Relaxed surfaces of Pd3Au3Zn2Al4 (P4/mmm)

Miller indices refer to the conventional cell with roughly a = 4.4 Å, c = 18.6 Å. A slab's termination, or an adsorbate's site, needn't be the most stable one. Unless it was free, the lattice is the bulk crystal's, which may come from another functional.

A (100) slab with H added as an adsorbate (32 Al, 24 Au, 1 H, 24 Pd and 16 Zn atoms), relaxed in r2SCAN with the first 48 atoms held:
97
Lattice="8.8054 0 0 0 18.4961 0 0 0 20.8841" pbc="T T F"
Zn 2.201 1.507 5.826
Zn 6.604 1.507 5.826
Al 2.201 4.607 5.843
Al 6.604 4.607 5.843
Al 2.201 7.689 5.834
Al 6.604 7.689 5.834
Al 2.201 10.807 5.834
Al 6.604 10.807 5.834
Al 2.201 13.889 5.843
Al 6.604 13.889 5.843
Zn 2.201 16.989 5.826
Zn 6.604 16.989 5.826
Au 0 3.102 5.897
Au 4.403 3.102 5.897
Au 0 9.248 5.905
Au 4.403 9.248 5.905
Au 0 15.394 5.897
Au 4.403 15.394 5.897
Pd 0 0 6.04
Pd 4.403 0 6.04
Pd 0 6.158 6.017
Pd 4.403 6.158 6.017
Pd 0 12.338 6.017
Pd 4.403 12.338 6.017
Au 2.201 0 8.091
Au 6.604 0 8.091
Zn 0 1.506 8.091
Zn 4.403 1.506 8.091
Pd 2.201 3.17 8.091
Pd 6.604 3.17 8.091
Al 0 4.576 8.091
Al 4.403 4.576 8.091
Au 2.201 6.163 8.091
Au 6.604 6.163 8.091
Al 0 7.695 8.091
Al 4.403 7.695 8.091
Pd 2.201 9.248 8.091
Pd 6.604 9.248 8.091
Al 0 10.801 8.091
Al 4.403 10.801 8.091
Au 2.201 12.333 8.091
Au 6.604 12.333 8.091
Al 0 13.92 8.091
Al 4.403 13.92 8.091
Pd 2.201 15.326 8.091
Pd 6.604 15.326 8.091
Zn 0 16.99 8.091
Zn 4.403 16.99 8.091
Pd 0.015 0.018 10.227
Pd 4.388 0.018 10.227
Pd 4.405 6.186 10.228
Pd 8.804 6.186 10.228
Pd 0.005 12.306 10.242
Pd 4.398 12.306 10.242
Au 4.412 15.367 10.233
Au 8.797 15.367 10.233
Zn 2.201 1.53 10.276
Zn 6.604 1.525 10.297
Au 0.011 3.122 10.255
Au 4.392 3.122 10.255
Al 2.201 4.628 10.317
Al 6.604 4.629 10.303
Al 6.604 7.69 10.345
Au 0.001 9.25 10.269
Au 4.401 9.25 10.269
Al 2.201 10.811 10.344
Al 6.604 10.81 10.348
Al 2.201 13.881 10.315
Al 6.604 13.861 10.309
Zn 2.201 16.963 10.301
Zn 6.604 16.972 10.282
Al 2.201 7.685 10.355
Pd 6.604 3.197 12.348
Pd 6.604 15.326 12.334
Pd 2.201 3.147 12.418
Pd 6.604 9.25 12.393
Pd 2.201 9.262 12.393
Pd 2.201 15.33 12.362
Au 6.604 18.456 12.448
Zn 4.48 1.532 12.467
Zn 8.728 1.532 12.467
Al 4.404 4.584 12.538
Al 8.804 4.584 12.538
Au 2.201 6.152 12.514
Au 6.604 6.177 12.505
Al 0.006 7.71 12.534
Al 4.397 7.71 12.534
Al 4.404 10.788 12.539
Al 8.804 10.788 12.539
Au 2.201 12.337 12.504
Au 6.604 12.331 12.508
Al 4.404 13.932 12.53
Al 8.804 13.932 12.53
Zn 4.412 16.95 12.489
Zn 8.796 16.95 12.489
Au 2.201 18.44 12.458
H 2.201 1.559 13.296

A (100) slab with H added as an adsorbate (32 Al, 24 Au, 1 H, 24 Pd and 16 Zn atoms), relaxed in r2SCAN with the first 48 atoms held:
97
Lattice="8.8054 0 0 0 18.4961 0 0 0 20.8841" pbc="T T F"
Zn 0 1.522 5.84
Zn 4.403 1.522 5.84
Al 0 4.593 5.845
Al 4.403 4.593 5.845
Al 0 7.711 5.831
Al 4.403 7.711 5.831
Al 0 10.785 5.831
Al 4.403 10.785 5.831
Al 0 13.903 5.845
Al 4.403 13.903 5.845
Zn 0 16.974 5.84
Zn 4.403 16.974 5.84
Au 2.201 0 5.914
Au 6.604 0 5.914
Au 2.201 6.178 5.912
Au 6.604 6.178 5.912
Au 2.201 12.318 5.912
Au 6.604 12.318 5.912
Pd 2.201 3.159 6.029
Pd 6.604 3.159 6.029
Pd 2.201 9.248 6.001
Pd 6.604 9.248 6.001
Pd 2.201 15.337 6.029
Pd 6.604 15.337 6.029
Pd 0 0 8.091
Pd 4.403 0 8.091
Zn 2.201 1.506 8.091
Zn 6.604 1.506 8.091
Au 0 3.082 8.091
Au 4.403 3.082 8.091
Al 2.201 4.576 8.091
Al 6.604 4.576 8.091
Pd 0 6.164 8.091
Pd 4.403 6.164 8.091
Al 2.201 7.695 8.091
Al 6.604 7.695 8.091
Au 0 9.248 8.091
Au 4.403 9.248 8.091
Al 2.201 10.801 8.091
Al 6.604 10.801 8.091
Pd 0 12.332 8.091
Pd 4.403 12.332 8.091
Al 2.201 13.92 8.091
Al 6.604 13.92 8.091
Au 0 15.415 8.091
Au 4.403 15.415 8.091
Zn 2.201 16.99 8.091
Zn 6.604 16.99 8.091
Au 2.243 0 10.224
Pd 2.187 3.183 10.226
Pd 6.597 3.196 10.19
Pd 2.191 9.248 10.25
Pd 6.586 9.248 10.249
Pd 2.187 15.313 10.226
Pd 6.597 15.3 10.19
Au 6.682 0 10.276
Zn 0.038 1.548 10.294
Zn 4.429 1.546 10.28
Al 4.392 4.592 10.342
Al 8.797 4.607 10.325
Au 2.192 6.174 10.256
Au 6.589 6.184 10.259
Al 8.794 7.719 10.342
Al 8.794 10.777 10.342
Au 2.192 12.322 10.256
Au 6.589 12.312 10.259
Al 4.392 13.904 10.342
Al 8.797 13.889 10.325
Zn 0.038 16.949 10.294
Zn 4.429 16.95 10.28
Al 4.389 7.717 10.352
Al 4.389 10.779 10.352
Pd 4.441 0 12.282
Pd 8.756 0 12.367
Pd 4.384 6.157 12.398
Pd 8.783 6.18 12.39
Pd 4.384 12.339 12.398
Pd 8.783 12.316 12.39
Zn 2.189 1.502 12.506
Zn 6.573 1.551 12.512
Au 4.358 3.09 12.504
Au 8.772 3.139 12.476
Al 2.179 4.616 12.527
Al 6.567 4.603 12.517
Al 2.183 7.674 12.546
Al 6.584 7.678 12.548
Au 4.384 9.248 12.518
Au 8.79 9.248 12.515
Al 2.183 10.822 12.546
Al 6.584 10.818 12.548
Al 2.179 13.88 12.527
Al 6.567 13.893 12.517
Au 4.358 15.406 12.504
Au 8.772 15.358 12.476
Zn 6.573 16.946 12.512
Zn 2.189 16.994 12.506
H 1.249 0 13.458

A (100) slab with CO added as an adsorbate (32 Al, 24 Au, 1 C, 1 O, 24 Pd and 16 Zn atoms), relaxed in r2SCAN with the first 48 atoms held:
98
Lattice="8.8054 0 0 0 18.4961 0 0 0 20.8841" pbc="T T F"
Zn 0 1.522 5.84
Zn 4.403 1.522 5.84
Al 0 4.593 5.845
Al 4.403 4.593 5.845
Al 0 7.711 5.831
Al 4.403 7.711 5.831
Al 0 10.785 5.831
Al 4.403 10.785 5.831
Al 0 13.903 5.845
Al 4.403 13.903 5.845
Zn 0 16.974 5.84
Zn 4.403 16.974 5.84
Au 2.201 0 5.914
Au 6.604 0 5.914
Au 2.201 6.178 5.912
Au 6.604 6.178 5.912
Au 2.201 12.318 5.912
Au 6.604 12.318 5.912
Pd 2.201 3.159 6.029
Pd 6.604 3.159 6.029
Pd 2.201 9.248 6.001
Pd 6.604 9.248 6.001
Pd 2.201 15.337 6.029
Pd 6.604 15.337 6.029
Pd 0 0 8.091
Pd 4.403 0 8.091
Zn 2.201 1.506 8.091
Zn 6.604 1.506 8.091
Au 0 3.082 8.091
Au 4.403 3.082 8.091
Al 2.201 4.576 8.091
Al 6.604 4.576 8.091
Pd 0 6.164 8.091
Pd 4.403 6.164 8.091
Al 2.201 7.695 8.091
Al 6.604 7.695 8.091
Au 0 9.248 8.091
Au 4.403 9.248 8.091
Al 2.201 10.801 8.091
Al 6.604 10.801 8.091
Pd 0 12.332 8.091
Pd 4.403 12.332 8.091
Al 2.201 13.92 8.091
Al 6.604 13.92 8.091
Au 0 15.415 8.091
Au 4.403 15.415 8.091
Zn 2.201 16.99 8.091
Zn 6.604 16.99 8.091
Pd 2.196 3.212 10.193
Pd 6.61 3.212 10.193
Pd 2.207 9.248 10.243
Pd 6.599 9.248 10.243
Pd 2.196 15.285 10.193
Pd 6.61 15.285 10.193
Au 2.164 0 10.266
Au 6.641 0 10.266
Zn 0 1.535 10.333
Zn 4.403 1.559 10.291
Al 0 4.625 10.311
Al 4.403 4.602 10.343
Au 2.206 6.184 10.26
Au 6.6 6.184 10.26
Al 0 7.726 10.345
Al 0 10.771 10.344
Au 2.206 12.314 10.26
Au 6.599 12.314 10.26
Al 0 13.872 10.312
Al 4.403 13.895 10.343
Zn 4.403 16.938 10.289
Zn 0 16.962 10.331
Al 4.403 7.72 10.356
Al 4.403 10.776 10.355
Pd 4.403 -0.001 12.282
Zn 2.255 1.587 12.421
Zn 6.55 1.587 12.421
Pd 0 6.194 12.394
Pd 4.403 6.17 12.41
Pd 0 12.303 12.394
Pd 4.403 12.326 12.41
Zn 2.254 16.912 12.424
Zn 6.552 16.912 12.424
Pd 0 -0.001 12.529
Au 0 3.182 12.453
Au 4.403 3.163 12.533
Al 2.203 4.635 12.531
Al 6.603 4.635 12.531
Al 2.202 7.686 12.55
Al 6.603 7.686 12.55
Au 0 9.25 12.521
Au 4.403 9.249 12.518
Al 2.202 10.811 12.549
Al 6.603 10.811 12.549
Al 2.203 13.863 12.531
Al 6.603 13.863 12.531
Au 0 15.319 12.454
Au 4.403 15.338 12.531
C 0 0.004 14.446
O 0 0.004 15.585

A (100) slab with CO added as an adsorbate (32 Al, 24 Au, 1 C, 1 O, 24 Pd and 16 Zn atoms), relaxed in r2SCAN with the first 48 atoms held:
98
Lattice="8.8054 0 0 0 18.4961 0 0 0 20.8841" pbc="T T F"
Zn 2.201 1.507 5.826
Zn 6.604 1.507 5.826
Al 2.201 4.607 5.843
Al 6.604 4.607 5.843
Al 2.201 7.689 5.834
Al 6.604 7.689 5.834
Al 2.201 10.807 5.834
Al 6.604 10.807 5.834
Al 2.201 13.889 5.843
Al 6.604 13.889 5.843
Zn 2.201 16.989 5.826
Zn 6.604 16.989 5.826
Au 0 3.102 5.897
Au 4.403 3.102 5.897
Au 0 9.248 5.905
Au 4.403 9.248 5.905
Au 0 15.394 5.897
Au 4.403 15.394 5.897
Pd 0 0 6.04
Pd 4.403 0 6.04
Pd 0 6.158 6.017
Pd 4.403 6.158 6.017
Pd 0 12.338 6.017
Pd 4.403 12.338 6.017
Au 2.201 0 8.091
Au 6.604 0 8.091
Zn 0 1.506 8.091
Zn 4.403 1.506 8.091
Pd 2.201 3.17 8.091
Pd 6.604 3.17 8.091
Al 0 4.576 8.091
Al 4.403 4.576 8.091
Au 2.201 6.163 8.091
Au 6.604 6.163 8.091
Al 0 7.695 8.091
Al 4.403 7.695 8.091
Pd 2.201 9.248 8.091
Pd 6.604 9.248 8.091
Al 0 10.801 8.091
Al 4.403 10.801 8.091
Au 2.201 12.333 8.091
Au 6.604 12.333 8.091
Al 0 13.92 8.091
Al 4.403 13.92 8.091
Pd 2.201 15.326 8.091
Pd 6.604 15.326 8.091
Zn 0 16.99 8.091
Zn 4.403 16.99 8.091
Pd 4.412 6.196 10.2
Pd 8.796 6.196 10.2
Pd 0.003 12.315 10.232
Pd 4.4 12.315 10.232
Au 4.413 15.369 10.249
Au 8.795 15.369 10.249
Zn 2.201 16.917 10.246
Pd 0.019 18.483 10.202
Pd 4.384 18.483 10.202
Zn 6.604 1.516 10.305
Au 0.038 3.124 10.293
Au 4.364 3.124 10.293
Al 6.604 4.619 10.296
Al 2.201 7.71 10.33
Al 6.604 7.698 10.348
Au 4.41 9.253 10.272
Au 8.799 9.253 10.272
Al 2.201 10.808 10.345
Al 6.604 10.814 10.35
Al 2.201 13.867 10.311
Al 6.604 13.862 10.316
Zn 6.604 16.971 10.282
Zn 2.201 1.538 10.359
Al 2.201 4.613 10.355
Pd 6.604 3.184 12.332
Pd 6.604 15.33 12.347
Zn 4.438 1.465 12.414
Zn 8.77 1.465 12.414
Pd 2.201 9.259 12.4
Pd 6.604 9.257 12.405
Pd 2.201 15.3 12.36
Au 2.201 18.351 12.392
Al 4.435 4.644 12.502
Al 8.773 4.644 12.502
Au 2.201 6.216 12.48
Au 6.604 6.195 12.509
Al 4.405 7.73 12.546
Al 8.803 7.73 12.546
Al 0 10.788 12.54
Al 4.403 10.788 12.54
Au 2.201 12.329 12.507
Au 6.604 12.333 12.514
Al 4.405 13.916 12.536
Al 8.803 13.916 12.536
Zn 4.419 16.936 12.529
Zn 8.789 16.936 12.529
Au 6.604 18.437 12.461
Pd 2.201 3.226 12.663
C 2.201 2.692 14.53
O 2.201 2.489 15.652

A (116) slab (32 Al, 24 Au, 24 Pd and 16 Zn atoms), relaxed in r2SCAN with the first 48 atoms held:
96
Lattice="6.2264 0 0 0 26.2872 0 0 0 20.9752" pbc="T T F"
Pd 3.113 6.36 9.33
Au 0 2.041 9.394
Pd 3.113 2.04 9.393
Al 1.557 4.264 9.426
Al 4.67 4.264 9.426
Au 0 6.422 9.393
Zn 1.557 8.636 9.417
Zn 4.67 8.636 9.417
Au 0 10.802 9.392
Pd 3.113 10.802 9.392
Zn 1.557 12.968 9.367
Zn 4.67 12.968 9.367
Au 0 15.182 9.392
Al 1.557 17.34 9.358
Al 4.67 17.34 9.358
Au 0 19.563 9.391
Pd 3.113 19.564 9.392
Al 1.557 21.747 9.384
Al 4.67 21.747 9.384
Au 0 23.946 9.392
Pd 3.113 23.946 9.392
Al 1.557 26.144 9.4
Al 4.67 26.144 9.4
Pd 3.113 15.244 9.454
Pd 0 4.147 11.521
Al 1.557 15.128 11.549
Al 4.67 15.128 11.549
Al 1.557 2.052 11.617
Al 4.67 2.052 11.617
Au 3.113 4.209 11.584
Zn 1.557 6.424 11.608
Zn 4.67 6.424 11.608
Pd 0 8.59 11.583
Au 3.113 8.59 11.583
Zn 1.557 10.756 11.558
Zn 4.67 10.756 11.558
Pd 0 13.032 11.645
Au 3.113 12.97 11.582
Pd 0 17.351 11.582
Au 3.113 17.35 11.581
Al 1.557 19.535 11.575
Al 4.67 19.535 11.575
Pd 0 21.733 11.583
Au 3.113 21.733 11.583
Al 1.557 23.932 11.591
Al 4.67 23.932 11.591
Pd 0 26.115 11.584
Au 3.113 26.116 11.585
Al 1.554 2.055 7.149
Al 4.673 2.055 7.149
Zn 1.559 15.148 7.113
Zn 4.667 15.148 7.113
Al 1.547 19.549 7.118
Al 4.68 19.549 7.118
Al 1.549 23.949 7.137
Al 4.677 23.949 7.137
Au 3.113 4.235 7.225
Al 1.542 6.446 7.179
Al 4.684 6.446 7.179
Au 3.113 8.576 7.205
Zn 1.556 10.782 7.174
Zn 4.671 10.782 7.174
Au 3.113 12.982 7.199
Au 3.113 17.39 7.218
Au 3.113 21.749 7.201
Au 3.113 26.143 7.211
Pd 0 4.241 7.349
Pd 0 8.553 7.328
Pd 0 12.982 7.347
Pd 0 17.41 7.334
Pd 0 21.752 7.31
Pd 0 26.145 7.319
Pd 3.113 1.982 13.641
Pd 3.113 6.41 13.629
Pd 3.113 10.839 13.647
Pd 3.113 15.151 13.626
Au 0 15.157 13.75
Pd 3.113 19.534 13.657
Pd 3.113 23.927 13.665
Au 0 2.002 13.758
Au 0 6.41 13.776
Zn 1.557 8.609 13.801
Zn 4.669 8.609 13.801
Au 0 10.816 13.77
Al 1.571 12.946 13.796
Al 4.655 12.946 13.796
Al 1.559 17.337 13.826
Al 4.667 17.337 13.826
Au 0 19.536 13.764
Al 1.564 21.73 13.838
Al 4.663 21.73 13.838
Au 0 23.93 13.774
Zn 1.554 4.243 13.862
Zn 4.673 4.243 13.862
Al 1.566 26.13 13.857
Al 4.66 26.13 13.857

A (116) slab (32 Al, 24 Au, 24 Pd and 16 Zn atoms), relaxed in r2SCAN with the first 48 atoms held:
96
Lattice="6.2264 0 0 0 26.2872 0 0 0 20.9752" pbc="T T F"
Al 1.554 2.055 5.899
Al 4.673 2.055 5.899
Al 1.542 6.446 5.929
Al 4.684 6.446 5.929
Zn 1.556 10.782 5.924
Zn 4.671 10.782 5.924
Au 3.113 12.982 5.949
Zn 1.559 15.148 5.863
Zn 4.667 15.148 5.863
Al 1.547 19.549 5.868
Al 4.68 19.549 5.868
Al 1.549 23.949 5.887
Al 4.677 23.949 5.887
Au 3.113 4.235 5.975
Au 3.113 8.576 5.955
Au 3.113 17.39 5.968
Au 3.113 21.749 5.951
Au 3.113 26.143 5.961
Pd 0 4.241 6.099
Pd 0 8.553 6.078
Pd 0 12.982 6.097
Pd 0 17.41 6.084
Pd 0 21.752 6.06
Pd 0 26.145 6.069
Au 0 2.041 8.144
Pd 3.113 2.04 8.143
Au 0 6.422 8.143
Pd 3.113 6.36 8.08
Au 0 10.802 8.142
Pd 3.113 10.802 8.142
Zn 1.557 12.968 8.117
Zn 4.67 12.968 8.117
Au 0 15.182 8.142
Al 1.557 17.34 8.108
Al 4.67 17.34 8.108
Au 0 19.563 8.141
Pd 3.113 19.564 8.142
Al 1.557 21.747 8.134
Al 4.67 21.747 8.134
Au 0 23.946 8.142
Pd 3.113 23.946 8.142
Al 1.557 4.264 8.176
Al 4.67 4.264 8.176
Zn 1.557 8.636 8.167
Zn 4.67 8.636 8.167
Pd 3.113 15.244 8.204
Al 1.557 26.144 8.15
Al 4.67 26.144 8.15
Pd 0 4.133 10.235
Pd 0 8.648 10.241
Pd 0 13.124 10.239
Au 3.113 13.059 10.244
Pd 0 17.385 10.227
Au 3.113 4.196 10.323
Zn 1.538 6.446 10.332
Zn 4.689 6.446 10.332
Au 3.113 8.64 10.285
Zn 1.541 10.835 10.312
Zn 4.686 10.835 10.312
Au 3.113 17.404 10.291
Pd 0 21.747 10.267
Au 3.113 21.753 10.313
Pd 0 26.11 10.271
Au 3.113 26.103 10.309
Al 1.549 2.026 10.392
Al 4.677 2.026 10.392
Al 1.546 15.207 10.367
Al 4.68 15.207 10.367
Al 1.538 19.568 10.396
Al 4.689 19.568 10.396
Al 1.536 23.93 10.402
Al 4.691 23.93 10.402
Pd 3.113 6.442 12.328
Pd 3.113 1.991 12.396
Pd 3.113 10.891 12.361
Pd 3.113 15.184 12.404
Pd 3.113 19.559 12.445
Pd 3.113 23.943 12.446
Au 0 2.016 12.522
Au 0 6.446 12.503
Zn 1.55 8.64 12.488
Zn 4.676 8.64 12.488
Au 0 10.852 12.51
Al 1.556 12.975 12.485
Al 4.671 12.975 12.485
Au 0 15.183 12.542
Zn 1.545 4.276 12.58
Zn 4.681 4.276 12.58
Al 1.555 17.365 12.574
Al 4.672 17.365 12.574
Au 0 19.557 12.577
Al 1.56 21.751 12.597
Al 4.667 21.751 12.597
Au 0 23.949 12.584
Al 1.563 26.147 12.605
Al 4.663 26.147 12.605
